Relaxed structures: PtGe on BAs(110)

The contact is strained to fit the semiconductor's face, in one or more orientations, and the learned potential PET-MAD chose the terminations. DFT then relaxed each cell, with the semiconductor's middle held.

A periodic cell with two interfaces (As52B50Ge24Pt30), relaxed in r2SCAN:
156
Lattice="6.769 0 0 0 9.5728 0 1.1355 -1.6364 36.1756" pbc="T T T"
B 1.692 2.393 0
B 5.077 2.393 0
As 0 3.59 0
As 3.385 3.59 0
B 1.692 7.18 0
B 5.077 7.18 0
As 0 8.376 0
As 3.385 8.376 0
B 3.385 0 1.692
B 6.769 0 1.692
As 1.692 1.197 1.692
As 5.077 1.197 1.692
B 3.385 4.786 1.692
B 6.769 4.786 1.692
As 1.692 5.983 1.692
As 5.077 5.983 1.692
B 1.692 2.393 3.385
B 5.077 2.393 3.385
As 3.385 3.59 3.385
As 6.769 3.59 3.385
B 1.692 7.18 3.385
B 5.077 7.18 3.385
As 3.385 8.376 3.385
As 6.769 8.376 3.385
B 3.401 -0.021 5.106
B 6.764 -0.018 5.081
As 1.697 1.163 5.051
As 5.08 1.184 5.064
B 3.385 4.803 5.09
B 6.765 4.816 5.057
As 1.699 6.001 5.059
As 5.072 6.004 5.106
B 1.677 2.386 6.666
B 5.079 2.427 6.694
As 3.366 3.562 6.741
As 6.783 3.592 6.7
B 1.724 7.213 6.728
As 6.777 8.389 6.825
B 5.093 7.158 6.871
As 3.401 8.401 6.886
As 1.624 1.341 8.428
As 5.1 1.292 8.42
As 1.637 6.034 8.366
B 6.776 0.079 8.476
B 6.926 4.637 8.459
B 3.343 0.164 8.552
As 5.251 5.898 8.573
Pt 3.344 4.488 9.05
Pt 0.959 3.285 10.016
Ge 6.74 8.625 10.324
Pt 4.935 2.588 10.433
Pt 1.926 7.101 10.485
Pt 3.865 -0.268 10.553
Pt 5.071 6.871 10.793
Ge 2.75 1.918 11.237
Ge 7.077 5.354 11.274
Ge 3.835 4.872 11.521
Ge 6.79 2.3 12.16
Ge 2.29 8.663 12.371
Pt 6.621 -0.161 12.778
Pt 4.387 2.999 13.138
Pt 2.224 6.101 13.126
Pt 4.424 7.838 13.403
Pt 6.796 4.404 13.638
Pt 2.123 1.322 13.674
Ge 4.649 0.703 14.229
Ge 6.759 7.008 14.152
Ge 2.41 3.907 14.315
Ge 0.638 0.313 15.351
Ge 5.301 3.579 15.449
Ge 3.106 6.792 15.368
Pt 3.219 -0.218 16.052
Pt 1.038 2.902 16.112
Pt 5.524 6.105 16.185
Pt 0.99 7.721 16.597
Pt 5.512 1.329 16.672
Pt 3.264 4.548 16.734
Ge 3.028 1.961 17.373
Ge 0.86 5.201 17.423
Ge 5.144 8.306 17.384
Ge 6.932 2.294 18.477
Ge 2.346 8.643 18.507
Ge 4.546 5.419 18.7
Pt 6.629 -0.262 19.076
Pt 4.541 2.792 19.164
Pt 2.175 6.221 19.381
Pt 2.144 1.355 19.677
Pt 6.748 4.494 19.667
Pt 4.377 7.801 19.959
Ge 6.811 7.058 20.403
Ge 4.524 0.679 20.627
Ge 1.57 3.235 21.273
Ge 7.278 0.287 21.536
Ge 4.824 3.735 21.525
Pt 2.809 5.234 22.002
Pt 1.616 7.671 22.234
Pt 6.431 5.497 22.3
Pt 2.693 0.952 22.376
Ge 4.462 7.014 22.437
Pt 5.484 1.656 22.768
Pt 1.096 2.851 23.738
As 3.003 4.26 24.216
B 1.097 8.105 24.234
B 4.68 3.002 24.328
B 4.527 8.025 24.305
As 2.851 -0.34 24.383
As 6.145 -0.29 24.358
As 6.16 4.407 24.415
B 2.845 5.523 25.913
As 1.154 6.768 25.897
As 1.118 1.929 26.049
As 4.53 6.756 25.956
B 2.832 0.795 26.107
B 6.198 0.752 26.125
As 4.538 1.96 26.091
B 6.244 5.578 26.061
As 2.835 -0.45 27.733
As 6.218 -0.473 27.74
B 1.135 3.17 27.698
B 4.52 3.182 27.736
As 2.825 4.366 27.675
As 6.22 4.372 27.737
B 1.154 7.919 27.679
B 4.518 7.918 27.706
B 6.215 0.748 29.418
B 2.83 0.757 29.418
As 1.137 1.953 29.396
As 4.522 1.958 29.411
B 2.827 5.544 29.39
B 6.218 5.55 29.423
As 1.144 6.739 29.392
As 4.52 6.735 29.403
As 2.828 -0.438 31.104
As 6.213 -0.44 31.106
B 1.136 3.147 31.096
B 4.522 3.149 31.103
As 2.827 4.345 31.089
As 6.214 4.347 31.104
B 1.138 7.938 31.092
B 4.519 7.937 31.096
B 2.828 0.757 32.791
B 6.212 0.757 32.791
As 1.136 1.953 32.791
As 4.52 1.953 32.791
B 2.828 5.543 32.791
B 6.212 5.543 32.791
As 1.136 6.74 32.791
As 4.52 6.74 32.791
As 2.828 -0.44 34.483
As 6.212 -0.44 34.483
B 1.136 3.15 34.483
B 4.52 3.15 34.483
As 2.828 4.347 34.483
As 6.212 4.347 34.483
B 1.136 7.936 34.483
B 4.52 7.936 34.483
